Relaxed structures from a DFT study of cyclo[C(CH2CH3)(SiCl)CHCHCHCH] adsorbed on Si-terminated CoSi2(111)

They can include metastable forms and reference structures, such as a clean host or a free molecule. Learned potentials proposed many of the starting structures, and made any amorphous part.

A slab (C7ClCo36H9Si73), relaxed in rev-vdW-DF2 with the first 54 atoms held:
126
Lattice="11.3475 0 0 -5.6737 9.8272 0 0 0 30" pbc="T T F"
Si 0 2.184 6
Si 3.783 2.184 6
Si 7.565 2.184 6
Si -1.891 5.46 6
Si 1.891 5.46 6
Si 5.674 5.46 6
Si -3.782 8.735 6
Si 0 8.735 6
Si 3.783 8.735 6
Co 1.891 1.092 6.772
Co 5.674 1.092 6.772
Co 9.456 1.092 6.772
Co 0 4.368 6.772
Co 3.783 4.368 6.772
Co 7.565 4.368 6.772
Co -1.891 7.643 6.772
Co 1.891 7.643 6.772
Co 5.674 7.643 6.772
Si 0 0 7.544
Si 3.783 0 7.544
Si 7.565 0 7.544
Si -1.891 3.276 7.544
Si 1.891 3.276 7.544
Si 5.674 3.276 7.544
Si -3.783 6.552 7.544
Si 0 6.552 7.544
Si 3.783 6.552 7.544
Si 1.891 1.092 9.088
Si 5.674 1.092 9.088
Si 9.456 1.092 9.088
Si 0 4.368 9.088
Si 3.783 4.368 9.088
Si 7.565 4.368 9.088
Si -1.891 7.643 9.088
Si 1.891 7.643 9.088
Si 5.674 7.643 9.088
Co 0 0 9.861
Co 3.783 0 9.861
Co 7.565 0 9.861
Co -1.891 3.276 9.861
Co 1.891 3.276 9.861
Co 5.674 3.276 9.861
Co -3.783 6.552 9.861
Co 0 6.552 9.861
Co 3.783 6.552 9.861
Si 0 2.184 10.633
Si 3.783 2.184 10.633
Si 7.565 2.184 10.633
Si -1.891 5.46 10.633
Si 1.891 5.46 10.633
Si 5.674 5.46 10.633
Si -3.782 8.735 10.633
Si 0 8.735 10.633
Si 3.783 8.735 10.633
Si -1.866 3.266 12.188
Si 1.922 3.262 12.186
Si 5.699 3.273 12.184
Si -3.762 6.544 12.182
Si 0.028 6.543 12.187
Si 3.812 6.54 12.177
Si -5.651 9.808 12.192
Si -1.87 9.81 12.192
Si 1.922 9.803 12.195
Co 0.025 2.175 12.933
Co 3.811 2.169 12.939
Co 7.589 2.164 12.937
Co -1.867 5.458 12.941
Co 1.912 5.451 12.936
Co -3.767 8.722 12.947
Co 0.019 8.723 12.938
Co 5.695 5.46 12.965
Co 3.808 8.712 12.961
Si 1.91 1.082 13.708
Si 5.691 1.082 13.711
Si 9.476 1.075 13.702
Si 0.016 4.361 13.696
Si 3.805 4.361 13.688
Si 7.585 4.357 13.664
Si -1.881 7.635 13.719
Si 1.903 7.633 13.707
Si 5.696 7.632 13.754
Si 7.573 2.149 15.25
Si 0.033 2.184 15.228
Si 1.899 5.447 15.234
Si 3.792 2.177 15.255
Si -1.861 5.473 15.256
Si 5.696 5.492 15.292
Si -3.762 8.744 15.256
Si -0.004 8.732 15.253
Si 3.818 8.69 15.282
Co 7.626 4.329 15.9
Co 1.907 1.091 16.024
Co 5.678 1.103 16.024
Co 9.471 1.061 16.003
Co 0.028 4.376 16.008
Co 3.798 4.36 15.966
Co -1.909 7.64 16.035
Co 1.899 7.633 16.004
Co 5.746 7.692 16.142
Si -1.823 3.235 16.587
Si 3.803 0.002 16.695
Si 0.023 0.059 16.689
Si 1.916 3.284 16.667
Si 5.7 3.307 16.727
Si 0.002 6.566 16.675
Si 1.885 9.819 16.662
Si 3.699 6.474 16.786
Si 7.595 6.468 16.78
Si 5.267 7.426 18.302
C 6.617 3.968 18.385
C 7.271 5.42 18.441
H 7.373 3.184 18.57
H 8.264 5.308 18.915
H -2.509 7.719 19.288
C 6.346 6.256 19.396
H -3.838 8.895 19.361
C 5.587 4.005 19.465
Cl 4.303 8.75 19.623
H 5.014 3.118 19.745
C -3.292 8.13 19.942
C 5.433 5.226 19.997
C 7.122 7.043 20.471
H 4.735 5.48 20.797
H -2.793 8.651 20.773
H 7.703 6.304 21.054
H 6.394 7.487 21.169

A slab (C7ClCo36H9Si73), relaxed in rev-vdW-DF2 with the first 54 atoms held:
126
Lattice="11.3475 0 0 -5.6737 9.8272 0 0 0 30" pbc="T T F"
Si 0 2.184 6
Si 3.783 2.184 6
Si 7.565 2.184 6
Si -1.891 5.46 6
Si 1.891 5.46 6
Si 5.674 5.46 6
Si -3.782 8.735 6
Si 0 8.735 6
Si 3.783 8.735 6
Co 1.891 1.092 6.772
Co 5.674 1.092 6.772
Co 9.456 1.092 6.772
Co 0 4.368 6.772
Co 3.783 4.368 6.772
Co 7.565 4.368 6.772
Co -1.891 7.643 6.772
Co 1.891 7.643 6.772
Co 5.674 7.643 6.772
Si 0 0 7.544
Si 3.783 0 7.544
Si 7.565 0 7.544
Si -1.891 3.276 7.544
Si 1.891 3.276 7.544
Si 5.674 3.276 7.544
Si -3.783 6.552 7.544
Si 0 6.552 7.544
Si 3.783 6.552 7.544
Si 1.891 1.092 9.088
Si 5.674 1.092 9.088
Si 9.456 1.092 9.088
Si 0 4.368 9.088
Si 3.783 4.368 9.088
Si 7.565 4.368 9.088
Si -1.891 7.643 9.088
Si 1.891 7.643 9.088
Si 5.674 7.643 9.088
Co 0 0 9.861
Co 3.783 0 9.861
Co 7.565 0 9.861
Co -1.891 3.276 9.861
Co 1.891 3.276 9.861
Co 5.674 3.276 9.861
Co -3.783 6.552 9.861
Co 0 6.552 9.861
Co 3.783 6.552 9.861
Si 0 2.184 10.633
Si 3.783 2.184 10.633
Si 7.565 2.184 10.633
Si -1.891 5.46 10.633
Si 1.891 5.46 10.633
Si 5.674 5.46 10.633
Si -3.782 8.735 10.633
Si 0 8.735 10.633
Si 3.783 8.735 10.633
Si -1.87 3.267 12.188
Si 1.92 3.26 12.183
Si 5.705 3.274 12.197
Si -3.767 6.532 12.184
Si 0.013 6.531 12.189
Si 3.821 6.531 12.183
Si -5.649 9.807 12.187
Si -1.871 9.805 12.186
Si 1.933 9.821 12.193
Co 0.026 2.173 12.924
Co 3.805 2.16 12.923
Co 7.595 2.181 12.945
Co 1.91 5.443 12.933
Co -3.769 8.718 12.943
Co 0.033 8.729 12.921
Co 3.814 8.716 12.947
Co -1.888 5.441 12.966
Co 5.704 5.448 12.99
Si 1.907 1.08 13.702
Si 5.696 1.088 13.701
Si 9.479 1.078 13.706
Si 0.01 4.358 13.703
Si 3.801 4.352 13.691
Si -1.872 7.635 13.668
Si 1.913 7.628 13.687
Si 5.696 7.629 13.749
Si 7.576 4.355 13.777
Si 0.037 2.178 15.212
Si 3.784 2.164 15.224
Si 1.884 5.436 15.23
Si -3.766 8.748 15.249
Si 0.041 8.741 15.223
Si 7.589 2.188 15.259
Si -1.906 5.45 15.29
Si 5.72 5.482 15.326
Si 3.815 8.709 15.261
Co -1.852 7.669 15.939
Co 1.906 1.089 16.018
Co 5.696 1.091 16.013
Co 9.475 1.076 16.01
Co 0.003 4.359 16.017
Co 3.789 4.36 15.975
Co 1.919 7.628 15.983
Co 5.719 7.693 16.137
Co 7.584 4.319 16.204
Si -1.824 3.217 16.643
Si 5.619 3.244 16.629
Si 0.018 6.562 16.631
Si 3.804 0.007 16.674
Si 0.024 0.068 16.703
Si 1.904 3.271 16.677
Si -3.701 6.621 16.735
Si 1.902 9.812 16.662
Si 3.712 6.475 16.757
Si 5.259 7.485 18.308
C 7.748 4.584 18.356
C 7.73 6.111 18.572
H 8.678 4.118 18.726
H -2.694 6.49 19.032
C 6.556 4.096 19.087
H 6.338 3.032 19.221
C 6.473 6.454 19.418
C 5.84 5.102 19.642
Cl 4.054 8.644 19.588
H -2.882 8.422 19.966
H -4.458 9.239 19.97
H 4.918 4.976 20.213
C -3.824 8.53 20.526
C 6.824 7.186 20.731
H 7.475 6.51 21.315
H 5.906 7.328 21.323
H -3.585 8.994 21.492

A slab (C7ClCo36H9Si73), relaxed in rev-vdW-DF2 with the first 54 atoms held:
126
Lattice="11.3475 0 0 -5.6737 9.8272 0 0 0 30" pbc="T T F"
Si 0 2.184 6
Si 3.783 2.184 6
Si 7.565 2.184 6
Si -1.891 5.46 6
Si 1.891 5.46 6
Si 5.674 5.46 6
Si -3.782 8.735 6
Si 0 8.735 6
Si 3.783 8.735 6
Co 1.891 1.092 6.772
Co 5.674 1.092 6.772
Co 9.456 1.092 6.772
Co 0 4.368 6.772
Co 3.783 4.368 6.772
Co 7.565 4.368 6.772
Co -1.891 7.643 6.772
Co 1.891 7.643 6.772
Co 5.674 7.643 6.772
Si 0 0 7.544
Si 3.783 0 7.544
Si 7.565 0 7.544
Si -1.891 3.276 7.544
Si 1.891 3.276 7.544
Si 5.674 3.276 7.544
Si -3.783 6.552 7.544
Si 0 6.552 7.544
Si 3.783 6.552 7.544
Si 1.891 1.092 9.088
Si 5.674 1.092 9.088
Si 9.456 1.092 9.088
Si 0 4.368 9.088
Si 3.783 4.368 9.088
Si 7.565 4.368 9.088
Si -1.891 7.643 9.088
Si 1.891 7.643 9.088
Si 5.674 7.643 9.088
Co 0 0 9.861
Co 3.783 0 9.861
Co 7.565 0 9.861
Co -1.891 3.276 9.861
Co 1.891 3.276 9.861
Co 5.674 3.276 9.861
Co -3.783 6.552 9.861
Co 0 6.552 9.861
Co 3.783 6.552 9.861
Si 0 2.184 10.633
Si 3.783 2.184 10.633
Si 7.565 2.184 10.633
Si -1.891 5.46 10.633
Si 1.891 5.46 10.633
Si 5.674 5.46 10.633
Si -3.782 8.735 10.633
Si 0 8.735 10.633
Si 3.783 8.735 10.633
Si -1.868 3.26 12.187
Si 1.9 3.283 12.198
Si 5.691 3.258 12.183
Si -3.768 6.546 12.181
Si 0.02 6.542 12.185
Si 3.798 6.553 12.189
Si -1.855 9.808 12.193
Si 1.916 9.811 12.185
Si 5.674 9.81 12.181
Co 3.797 2.172 12.923
Co 7.585 2.169 12.924
Co 5.688 5.442 12.917
Co -1.877 5.452 12.923
Co -3.764 8.733 12.929
Co 0.014 2.167 12.952
Co 1.905 5.485 12.969
Co 0.046 8.709 12.97
Co 3.78 8.721 12.991
Si 1.905 1.084 13.703
Si 5.687 1.081 13.698
Si 9.464 1.088 13.735
Si 0.01 4.357 13.708
Si 3.793 4.361 13.697
Si 7.579 4.358 13.692
Si -1.877 7.636 13.7
Si 5.69 7.63 13.684
Si 1.915 7.643 13.823
Si 3.78 2.171 15.229
Si 7.547 2.219 15.208
Si 5.708 5.435 15.206
Si -1.906 5.46 15.213
Si -3.761 8.716 15.228
Si -0.025 2.15 15.276
Si 1.894 5.481 15.273
Si 0.028 8.709 15.273
Si 3.805 8.765 15.309
Co 1.88 1.079 16.006
Co 5.681 1.084 15.998
Co 0.013 4.361 16.008
Co 3.786 4.364 15.997
Co 7.566 4.362 16.016
Co 5.687 7.626 15.967
Co -1.884 7.654 16.015
Co 9.373 1.139 16.112
Co 1.943 7.642 16.323
Si 3.777 0.02 16.669
Si 7.498 0.05 16.694
Si -1.891 3.348 16.678
Si 1.904 3.264 16.656
Si 5.658 3.273 16.682
Si -0.098 6.494 16.658
Si 3.876 6.481 16.661
Si 7.566 6.546 16.676
Si -5.582 9.753 16.799
Si 9.753 0.731 18.247
C 2.472 7.054 18.32
C 1.969 8.477 18.357
H 1.765 6.231 18.492
H 0.936 8.557 18.729
C 3.68 7.009 19.186
C 2.988 9.27 19.246
H 6.16 0.896 19.391
H 4.218 6.085 19.403
H 7.484 2.07 19.524
Cl -0.829 2.044 19.699
C 3.955 8.226 19.699
C 6.97 1.247 20.048
C 7.932 0.126 20.431
H 4.789 8.458 20.364
H 6.505 1.672 20.949
H 1.714 9.159 20.973
H 8.697 0.509 21.124

A slab (C7ClCo36H9Si73), relaxed in rev-vdW-DF2 with the first 54 atoms held:
126
Lattice="11.3475 0 0 -5.6737 9.8272 0 0 0 30" pbc="T T F"
Si 0 2.184 6
Si 3.783 2.184 6
Si 7.565 2.184 6
Si -1.891 5.46 6
Si 1.891 5.46 6
Si 5.674 5.46 6
Si -3.782 8.735 6
Si 0 8.735 6
Si 3.783 8.735 6
Co 1.891 1.092 6.772
Co 5.674 1.092 6.772
Co 9.456 1.092 6.772
Co 0 4.368 6.772
Co 3.783 4.368 6.772
Co 7.565 4.368 6.772
Co -1.891 7.643 6.772
Co 1.891 7.643 6.772
Co 5.674 7.643 6.772
Si 0 0 7.544
Si 3.783 0 7.544
Si 7.565 0 7.544
Si -1.891 3.276 7.544
Si 1.891 3.276 7.544
Si 5.674 3.276 7.544
Si -3.783 6.552 7.544
Si 0 6.552 7.544
Si 3.783 6.552 7.544
Si 1.891 1.092 9.088
Si 5.674 1.092 9.088
Si 9.456 1.092 9.088
Si 0 4.368 9.088
Si 3.783 4.368 9.088
Si 7.565 4.368 9.088
Si -1.891 7.643 9.088
Si 1.891 7.643 9.088
Si 5.674 7.643 9.088
Co 0 0 9.861
Co 3.783 0 9.861
Co 7.565 0 9.861
Co -1.891 3.276 9.861
Co 1.891 3.276 9.861
Co 5.674 3.276 9.861
Co -3.783 6.552 9.861
Co 0 6.552 9.861
Co 3.783 6.552 9.861
Si 0 2.184 10.633
Si 3.783 2.184 10.633
Si 7.565 2.184 10.633
Si -1.891 5.46 10.633
Si 1.891 5.46 10.633
Si 5.674 5.46 10.633
Si -3.782 8.735 10.633
Si 0 8.735 10.633
Si 3.783 8.735 10.633
Si 3.831 -0.001 12.189
Si -1.882 3.268 12.189
Si 1.922 3.258 12.191
Si 5.691 3.272 12.185
Si 0.029 6.519 12.197
Si 3.802 6.52 12.183
Si 7.553 6.509 12.182
Si -5.647 9.801 12.177
Si 1.921 9.822 12.187
Co 0.009 2.159 12.905
Co 7.579 2.187 12.942
Co -1.893 5.446 12.948
Co -3.742 8.718 12.906
Co 0.05 8.716 12.923
Co 3.804 8.72 12.931
Co 3.812 2.186 12.972
Co 1.921 5.426 12.971
Co 5.656 5.427 13.028
Si 1.906 1.085 13.669
Si 5.699 1.081 13.704
Si 9.455 1.079 13.694
Si 0.004 4.351 13.687
Si -1.854 7.638 13.665
Si 1.931 7.619 13.716
Si 5.698 7.636 13.658
Si 3.784 4.343 13.831
Si 7.563 4.361 13.757
Si -0.038 2.141 15.175
Si 0.096 8.718 15.228
Si 3.821 8.737 15.241
Si -3.72 8.755 15.183
Si 3.822 2.177 15.297
Si 7.584 2.187 15.256
Si 1.912 5.439 15.288
Si -1.931 5.458 15.264
Si 5.619 5.394 15.371
Co 5.748 7.664 15.912
Co 1.895 1.059 15.966
Co 5.717 1.067 16.003
Co 9.455 1.085 16.012
Co -0.039 4.368 15.98
Co 1.99 7.598 16.037
Co -1.803 7.669 15.952
Co 7.546 4.344 16.138
Co 3.654 4.276 16.285
Si 1.704 3.165 16.551
Si 0.039 6.556 16.646
Si -5.664 9.825 16.637
Si -1.869 9.823 16.636
Si -1.871 3.247 16.67
Si -3.687 6.736 16.674
Si 1.915 9.79 16.691
Si 3.951 6.607 16.814
Si 5.735 3.165 16.855
Si 7.243 5.132 18.239
C 3.696 3.592 18.41
C 3.203 4.897 18.386
H 2.142 5.155 18.45
H 3.086 2.695 18.542
C 4.28 5.914 18.616
C 5.158 3.578 18.686
C 5.512 5.046 19.086
H 5.5 2.83 19.419
H 4.019 6.68 19.36
Cl -2.659 4.698 19.703
C 5.593 5.182 20.625
H 7.026 6.825 20.743
H 5.333 7.355 20.799
H 6.287 4.422 21.016
H 4.595 4.931 21.032
C 6.025 6.562 21.117
H 6.065 6.583 22.216
